Tetragonal Na2BaNBr from first principles

This crystal was built from Na2BaNI (P4/mmm; itself a randomly generated crystal) by replacing I by Br.

We optimised the atoms and lattice with plane-wave PBEsol in VASP, keeping the symmetry. For comparison we relaxed it with the machine-learned potential PET-OMat-S and r2SCAN (VASP).

Computing times, on virtual CPUs of a shared server
Method | k-points | One run
PBEsol (VASP) | 7×7×7 | 91 s on 1 CPU
r2SCAN (VASP) | 7×7×7 | 3.8 min on 1 CPU
PET-OMat-S | n/a | under 1 s on 1 CPU
One run is the wall time to compute the 5-atom cell from scratch, at fixed geometry with those k-points, plus any analysis of its bands, orbitals and charges, which differs between methods.

The density of states is a broadened average over interpolated bands, and can be 20% or more from the value at the Fermi level itself. The formation energy's elemental references include the Br2 molecule.

The crystal is tetragonal (P4/mmm). Its primitive cell in JSON:
{"lattice_angstrom": [[4.7845, 0.0, 0.0], [0.0, 4.7845, 0.0], [0.0, 0.0, 5.3884]], "species": ["N", "Na", "Na", "Br", "Ba"], "fractional": [[0.5, 0.5, 0.0], [0.0, 0.5, 0.0], [0.5, 0.0, 0.0], [0.0, 0.0, 0.5], [0.5, 0.5, 0.5]]}

Property | PBEsol | PET-OMat-S | r2SCAN
Formation energy (eV/atom) | −0.700 | −0.700 | −0.821
Volume per atom (Å³) | 24.67 | 25.89 | 25.48
Bulk modulus (GPa) | 30 | 28 | n/a
Density of states at E_F (states/eV per atom) | 0.33 | n/a | 0.25
Shear modulus (GPa) | 21 | 19 | n/a
Highest phonon at Γ (cm⁻¹) | 343 | 315 | n/a

It has no band gap in PBEsol.

At 0 K, PBEsol finds no imaginary vibration at the zone centre, though PET-OMat-S finds it unstable, with imaginary vibration in a supercell of 40 atoms (down to 42i cm⁻¹).